Relaxed structures from a DFT study of these cases:
- perovskite BaZrO3 with 6 Ca for Ba in 8 formula units; one quasi-random cell, stress-free
- perovskite CaZrO3; stress-free

They can include metastable forms, forms that only their symmetry keeps from distorting, and reference structures, such as a clean host or a free molecule. Many lattices were held, and may come from another functional. Learned potentials proposed many of the starting structures, and made any amorphous part.

A crystal, started in the perovskite structure (BaCa3Zr4O12), relaxed in PBEsol with the lattice free:
{"group": "P4_2mc", "cell": {"a": 8.099, "c": 8.086}, "sites": [["Ba", "2b", 0.5, 0.5, 0.4811], ["Ca", "2a", 0, 0, 0.0262], ["Ca", "2c", 0, 0.5, 0.0506], ["Ca", "2c", 0, 0.5, 0.5006], ["O", "4d", 0, 0.1878, 0.2868], ["O", "4d", 0, 0.2747, 0.6704], ["O", "4e", 0.2003, 0.5, 0.2899], ["O", "4e", 0.2785, 0.5, 0.711], ["O", "8f", 0.1973, 0.2946, 0.9983], ["Zr", "8f", 0.2398, 0.2481, 0.7521]]}

A crystal, started in the perovskite structure (BaCa3Zr4O12), relaxed in r2SCAN+rVV10 with the lattice free:
{"group": "P4_2mc", "cell": {"a": 8.123, "c": 8.104}, "sites": [["Ba", "2b", 0.5, 0.5, 0.4817], ["Ca", "2a", 0, 0, 0.0254], ["Ca", "2c", 0, 0.5, 0.0489], ["Ca", "2c", 0, 0.5, 0.5011], ["O", "4d", 0, 0.1888, 0.2875], ["O", "4d", 0, 0.274, 0.6712], ["O", "4e", 0.2013, 0.5, 0.2896], ["O", "4e", 0.2762, 0.5, 0.7108], ["O", "8f", 0.1968, 0.2939, 0.9983], ["Zr", "8f", 0.2396, 0.2479, 0.7521]]}

A crystal, started in the perovskite structure (BaCa3Zr4O12), relaxed in LDA with the lattice free:
{"group": "P4_2mc", "cell": {"a": 8.03, "c": 8.014}, "sites": [["Ba", "2b", 0.5, 0.5, 0.4802], ["Ca", "2a", 0, 0, 0.0271], ["Ca", "2c", 0, 0.5, 0.0534], ["Ca", "2c", 0, 0.5, 0.5013], ["O", "4d", 0, 0.1854, 0.2879], ["O", "4d", 0, 0.2737, 0.6674], ["O", "4e", 0.1992, 0.5, 0.2908], ["O", "4e", 0.2779, 0.5, 0.7093], ["O", "8f", 0.1961, 0.2962, 0.9987], ["Zr", "8f", 0.2394, 0.2479, 0.7523]]}
